Relaxed surfaces of AuBi12Ta3O28 (P1)

Miller indices refer to the conventional cell with roughly a = 8.1 Å, b = 10.8 Å, c = 7.6 Å, alpha = 90.2°, beta = 89.8°, gamma = 90.4°. A slab's termination, or an adsorbate's site, needn't be the most stable one. Unless it was free, the lattice is the bulk crystal's, which may come from another functional.

A (110) slab (2 Au, 24 Bi, 56 O and 6 Ta atoms), relaxed in r2SCAN with the first 39 atoms held:
88
Lattice="7.6786 0 0 0.0557 13.4412 0 0 0 28.8712" pbc="T T F"
O 7.301 0.528 12.594
O 7.457 7.072 12.578
O 4.179 0.833 12.745
O 1.661 4.187 12.756
O 4.183 7.44 12.798
O 6.167 4.206 12.926
O 1.757 10.84 13.028
O 6.416 10.975 13.127
Bi 3.58 9.51 13.487
Bi 4.007 2.8 13.725
Bi 1.971 6.168 13.703
Au 0.205 9.761 13.811
Bi 2.089 13.197 13.857
Bi 5.937 6.56 13.976
Bi 7.645 3.314 14.119
Bi 6.089 12.955 14.059
O 1.785 8.591 14.379
O 6.392 8.642 14.654
O 2.413 1.752 14.854
O 5.652 2.066 14.906
O 3.495 5.165 15.014
O 0.327 5.396 14.986
O 0.348 12.643 15.103
O 3.545 12.393 15.241
O 5.858 6.019 16.59
O 7.332 3.568 16.701
O 7.45 10.364 16.702
O 5.826 12.709 16.783
Bi 5.993 8.826 16.98
Bi 1.905 8.987 16.971
Bi 1.941 2.287 17.072
Bi 3.876 5.484 17.054
Ta 7.69 5.504 17.134
O 0.406 7.418 17.069
Ta 3.966 12.195 17.101
Ta 0.139 12.261 17.125
Bi 5.896 2.016 17.185
O 4.328 10.363 17.151
O 4.233 3.47 17.417
Bi 2.062 8.335 7.642
O 2.096 10.188 8.452
O 0.556 7.525 8.776
O 3.551 7.625 8.905
O 5.969 1.143 9.995
O 7.453 5.411 10.35
O 7.412 12.176 10.387
O 1.835 0.202 10.507
O 5.836 7.809 10.492
Bi 1.982 10.843 10.476
Bi 1.855 4.205 10.635
Ta 0.073 7.393 10.649
Bi 3.952 0.681 10.68
O 0.418 2.564 10.737
Bi 5.905 4.019 10.744
Ta 3.939 7.361 10.735
Ta 7.649 0.658 10.78
O 3.576 2.75 10.8
O 4.331 5.49 10.867
O 0.382 9.353 10.878
Bi 6.085 10.624 10.931
O 4.367 12.067 10.923
O 2.001 6.865 11.097
O 3.463 9.321 11.295
O 3.55 7.526 17.074
O 0.354 0.764 17.242
O 1.853 5.036 17.381
O 1.995 11.818 17.41
O 3.405 0.742 17.675
O 7.35 11.927 18.942
O 7.283 5.458 18.996
O 1.607 9.112 19.079
O 4.377 5.573 19.166
O 4.221 12.315 19.197
O 1.688 2.313 19.324
O 6.046 8.883 19.291
O 6.324 2.619 19.431
Bi 3.374 0.935 19.879
Au 0.112 1.328 20.121
Bi 5.875 4.597 20.24
Bi 4.231 8.003 20.207
Bi 1.965 10.876 20.263
Bi 5.981 11.714 20.506
O 1.571 0.043 20.604
Bi 7.612 8.101 20.56
O 6.301 0.3 20.952
O 3.653 9.851 21.094
O 0.203 10.071 21.283
O 5.775 7.295 21.431

A (100) slab (2 Au, 24 Bi, 56 O and 6 Ta atoms), relaxed in r2SCAN with the first 33 atoms held:
88
Lattice="7.6786 0 0 0.0505 10.7155 0 0 0 29.9394" pbc="T T F"
O 3.457 1.279 12.009
Bi 2.016 8.021 12.041
O 4.229 9.582 12.075
Bi 5.942 2.611 12.349
Bi 1.986 2.896 12.421
O 3.541 6.433 12.492
Bi 5.982 8.172 12.494
O 0.372 6.636 12.608
O 7.378 4.145 12.889
O 4.279 3.638 13.404
Bi 3.575 0.114 13.865
O 1.831 9.559 14.031
Au 0.2 0.122 14.276
O 1.751 1.454 14.293
Bi 3.922 5.469 14.318
O 5.903 6.176 14.265
O 6.437 9.436 14.282
O 1.902 4.844 14.378
Ta 0.057 5.438 14.394
O 6.411 1.503 14.453
O 0.451 7.011 15.486
O 3.57 7.133 15.509
O 7.352 4.222 15.816
O 4.23 4.377 16.119
Bi 6.038 8.193 16.257
Bi 1.95 8.327 16.346
Bi 6.084 2.533 16.384
Bi 2.083 2.848 16.366
O 3.54 1.377 16.996
O 0.343 1.66 17.034
O 7.495 9.592 16.953
O 4.373 9.323 17.313
Bi 4.058 5.367 18.08
O 3.529 6.714 8.002
O 4.316 4.048 8.147
O 0.32 6.825 8.132
Bi 5.968 8.063 8.154
Bi 1.955 2.784 8.298
O 7.522 3.977 8.286
Bi 2.01 8.12 8.291
Bi 5.841 2.671 8.578
O 0.586 1.284 8.946
O 7.322 9.476 8.959
O 3.504 1.408 9.156
O 4.391 9.286 9.204
Bi 3.936 5.462 9.713
O 5.835 6.762 9.818
Bi 0.051 5.447 9.873
O 2.049 3.859 10.101
O 2.022 7.134 10.167
Ta 3.917 0.006 10.319
Ta 0.098 0.056 10.324
O 5.792 3.694 10.449
O 2.058 10.099 10.45
O 5.829 0.589 10.5
O 0.379 1.522 11.7
O 7.604 9.28 11.681
Bi 0.037 5.408 18.146
O 6.219 6.828 18.086
O 1.686 6.962 18.066
O 2.474 3.843 18.338
Ta 3.975 0.113 18.37
Ta 0.142 0.154 18.428
O 5.822 0.745 18.435
O 5.722 4.001 18.374
O 2.056 10.368 18.439
O 0.409 1.655 19.68
O 7.472 9.499 19.694
O 3.561 1.403 20.058
O 4.238 9.682 20.145
Bi 2.151 8.222 20.238
Bi 5.926 2.627 20.376
Bi 2.04 2.93 20.503
O 7.411 4.383 20.568
Bi 6.024 8.404 20.756
O 0.447 7.104 21.119
O 3.539 6.842 21.197
O 4.251 3.882 21.349
Bi 3.579 0.24 21.992
Ta 0.064 5.525 22.019
O 1.896 9.647 21.964
Au 0.229 0.251 22.202
O 1.808 1.527 22.232
O 6.518 1.652 22.244
O 6.42 9.677 22.327
Bi 3.89 5.426 22.701
O 1.585 4.914 22.832
O 6.184 5.793 22.936

A (100) slab (2 Au, 24 Bi, 56 O and 6 Ta atoms), relaxed in r2SCAN with the first 33 atoms held:
88
Lattice="7.6786 0 0 0.0505 10.7155 0 0 0 29.9394" pbc="T T F"
O 3.457 1.279 12.009
Bi 2.016 8.021 12.041
O 4.229 9.582 12.075
Bi 5.942 2.611 12.349
Bi 1.986 2.896 12.421
O 3.541 6.433 12.492
Bi 5.982 8.172 12.494
O 0.372 6.636 12.608
O 7.378 4.145 12.889
O 4.279 3.638 13.404
Bi 3.575 0.114 13.865
O 1.831 9.559 14.031
Au 0.2 0.122 14.276
O 1.751 1.454 14.293
Bi 3.922 5.469 14.318
O 5.903 6.176 14.265
O 6.437 9.436 14.282
O 1.902 4.844 14.378
Ta 0.057 5.438 14.394
O 6.411 1.503 14.453
O 0.451 7.011 15.486
O 3.57 7.133 15.509
O 7.352 4.222 15.816
O 4.23 4.377 16.119
Bi 6.038 8.193 16.257
Bi 1.95 8.327 16.346
Bi 6.084 2.533 16.384
Bi 2.083 2.848 16.366
O 3.54 1.377 16.996
O 0.343 1.66 17.034
O 7.495 9.592 16.953
O 4.373 9.323 17.313
Bi 4.058 5.367 18.08
O 3.527 6.729 7.986
O 4.317 4.069 8.113
O 0.304 6.828 8.143
Bi 5.949 8.075 8.147
Bi 1.932 2.791 8.283
O 7.522 3.971 8.319
Bi 1.996 8.13 8.3
Bi 5.818 2.677 8.592
O 0.577 1.292 8.93
O 7.319 9.48 8.944
O 3.495 1.431 9.168
O 4.388 9.301 9.194
Bi 3.928 5.461 9.681
O 5.81 6.769 9.814
Bi 0.048 5.467 9.886
O 2.074 3.915 10.071
O 2.031 7.114 10.157
Ta 3.907 0.015 10.319
Ta 0.09 0.059 10.314
O 2.052 10.103 10.417
O 5.824 0.605 10.477
O 5.712 3.72 10.454
O 0.392 1.533 11.677
O 7.581 9.3 11.669
Bi 0.053 5.417 18.14
O 6.216 6.819 18.083
O 1.676 6.954 18.073
O 2.462 3.85 18.336
Ta 3.974 0.113 18.369
Ta 0.141 0.154 18.427
O 5.822 0.745 18.439
O 5.695 3.978 18.394
O 2.056 10.372 18.444
O 0.407 1.659 19.678
O 7.473 9.499 19.694
O 3.565 1.412 20.057
O 4.235 9.686 20.148
Bi 2.151 8.226 20.248
Bi 5.914 2.642 20.367
Bi 2.03 2.93 20.499
O 7.409 4.382 20.577
Bi 6.022 8.403 20.753
O 0.447 7.106 21.124
O 3.542 6.855 21.215
O 4.257 3.894 21.343
Bi 3.58 0.246 21.99
Ta 0.065 5.527 22.025
O 1.894 9.649 21.964
Au 0.225 0.249 22.198
O 1.803 1.527 22.227
O 6.511 1.642 22.238
O 6.418 9.671 22.327
Bi 3.893 5.428 22.707
O 1.589 4.918 22.835
O 6.186 5.795 22.945

A (1-10) slab (2 Au, 24 Bi, 56 O and 6 Ta atoms), relaxed in r2SCAN with the first 37 atoms held:
88
Lattice="7.6786 0 0 0.0452 13.3473 0 0 0 27.7124" pbc="T T F"
O 1.825 7.726 11.424
O 6.432 7.476 11.551
O 5.697 0.601 11.76
Bi 4.053 1.941 12.133
Bi 3.62 8.84 12.057
Bi 5.987 11.746 12.35
Bi 6.033 5.295 12.379
Au 0.245 8.599 12.389
Bi 1.945 5.349 12.53
Bi 2.032 11.931 12.578
Bi 0.011 1.707 12.738
O 1.707 3.26 13.194
O 1.797 9.652 13.205
O 6.212 3.101 13.26
O 6.456 9.595 13.362
O 7.423 12.646 13.704
O 7.49 5.992 13.777
O 4.324 11.931 13.811
O 4.368 5.561 13.902
O 3.541 1.365 14.765
O 0.372 1.457 14.979
O 3.585 7.963 15.316
O 1.948 12.308 15.314
Bi 2.016 2.904 15.361
O 2.039 5.7 15.364
O 0.388 8.166 15.517
Bi 6.129 9.255 15.525
Ta 4.006 6.122 15.647
Bi 3.967 12.843 15.642
Ta 0.179 6.117 15.717
Bi 2.129 9.517 15.7
Ta 0.102 12.772 15.684
Bi 5.982 2.752 15.813
O 7.502 4.238 15.914
O 5.903 0.091 16.026
O 5.866 6.572 16.051
O 7.397 10.945 16.088
O 4.479 10.173 7.521
O 1.505 3.769 8.438
O 0.53 12.753 8.748
O 3.739 12.751 8.88
O 5.981 4.66 8.989
Bi 3.736 4.263 9.085
Bi 1.946 7.669 9.116
O 7.412 9.142 9.082
O 2.076 10.48 9.058
Ta 4.068 10.807 9.092
Bi 2.169 0.826 9.182
O 0.407 6.24 9.18
O 3.566 6.367 9.438
Bi 6.009 7.527 9.378
Ta 0.255 10.983 9.408
Bi 5.894 0.688 9.473
Ta 0.044 4.194 9.475
O 5.955 11.44 9.638
O 4.252 2.006 9.881
O 7.326 2.319 9.952
O 4.339 8.958 9.982
O 3.4 4.19 11.196
O 0.455 11.265 11.221
O 2.319 0.547 11.295
O 0.343 4.607 11.311
O 3.521 10.883 11.384
O 4.236 4.135 16.309
O 4.184 10.867 16.558
O 3.508 0.4 17.413
O 0.442 0.022 17.521
O 3.423 6.087 17.621
O 0.44 6.539 17.648
O 6.359 8.96 17.823
O 1.974 9.081 17.842
O 1.846 2.905 17.933
O 6.558 2.676 17.951
Bi 3.606 4.08 18.514
Au 0.29 3.932 18.709
Bi 4.156 10.46 18.688
Bi 6.333 0.429 18.841
Bi 6.391 7.07 18.901
Bi 0.185 10.147 18.897
O 5.946 11.6 19.006
Bi 2.087 0.391 19.106
Bi 2.28 7.154 19.117
O 2.473 11.662 19.211
O 6.431 5.046 19.406
O 1.823 4.978 19.546
O 4.56 7.49 19.645
O 0.05 8.223 20.001
O 0.204 0.334 20.163

A (001) slab (2 Au, 24 Bi, 56 O and 6 Ta atoms), relaxed in r2SCAN with the first 34 atoms held:
88
Lattice="8.0366 0 0 -0.0783 10.7153 0 0 0 28.9038" pbc="T T F"
O 4.051 6.904 11.891
O 5.719 9.426 12.9
O 1.225 3.598 12.984
O 6.24 4.275 12.96
O 2.67 9.365 12.98
Bi 7.567 10.604 13.023
Bi 0.022 5.251 13.344
Ta 4.033 10.643 13.406
Bi 3.784 5.38 13.478
O 5.847 1.12 13.633
O 1.816 6.355 13.656
O 7.132 7.073 13.71
O 3.045 1.417 13.775
O 4.284 6.67 15.129
O -0.024 4.535 15.322
O 4.091 10.033 15.263
Bi 1.982 2.531 15.446
Bi 6.256 2.525 15.393
Bi 6.071 8.085 15.379
Bi 2.069 8.191 15.518
O 3.998 3.766 15.63
O 0.017 1.272 15.841
O 0.13 9.206 15.851
O 1.514 6.493 16.779
O 6.623 6.549 16.807
O 2.69 1.131 16.897
O 5.452 1.265 16.908
Bi 4.411 5.19 17.115
Ta 0.101 5.265 17.158
Au -0.056 10.579 17.326
Ta 4.095 10.587 17.257
O 6.36 4.052 17.468
O 2.713 9.061 17.46
O 5.393 9.135 17.538
O -0.025 4.283 7.674
O 4.144 9.986 7.717
Bi 6.185 2.766 7.832
Bi 5.794 8.412 7.844
Bi 1.73 2.706 7.907
O 4.225 3.91 7.873
O 4.017 7.132 7.935
Bi 2.076 8.386 7.894
O 0.051 9.332 8.316
O 0.018 1.481 8.386
O 1.331 6.596 8.897
O 6.474 6.45 9
O 2.688 1.226 9.186
O 5.444 1.357 9.292
Ta 0.018 5.314 9.335
Bi 4.346 5.423 9.272
Ta 4.117 0.017 9.5
O 1.446 3.788 9.739
O 6.419 3.925 9.698
O 2.653 9.137 9.811
O 5.431 9.134 9.825
Au -0.058 10.689 9.753
O 0.078 5.745 11.238
O -0.043 9.28 11.233
O 7.817 1.219 11.347
O 3.856 3.708 11.344
Bi 2.139 2.453 11.403
Bi 5.777 2.686 11.442
O 4.134 0.403 11.453
Bi 6.137 7.81 11.455
Bi 2.044 7.91 11.53
O 1.249 3.723 17.601
O 7.887 1.183 18.878
O 0.004 9.304 18.941
O 0.035 5.877 18.982
O 4.046 0.543 19.117
Bi 1.954 2.416 19.126
Bi 5.884 2.585 19.203
Bi 6.264 7.79 19.217
O 3.732 3.835 19.339
Bi 2.164 7.799 19.265
O 4.175 6.723 19.499
O 6.151 4.291 20.529
O 2.994 9.148 20.627
O 0.72 3.285 20.674
O 5.89 9.303 20.8
Bi 7.647 10.618 20.751
Bi 0.017 5.189 20.921
Ta 4.233 10.579 20.878
O 5.994 1.101 20.988
Bi 4.039 5.21 20.981
O 1.957 5.955 21.029
O 7.055 6.841 21.425
O 3.387 0.893 21.963
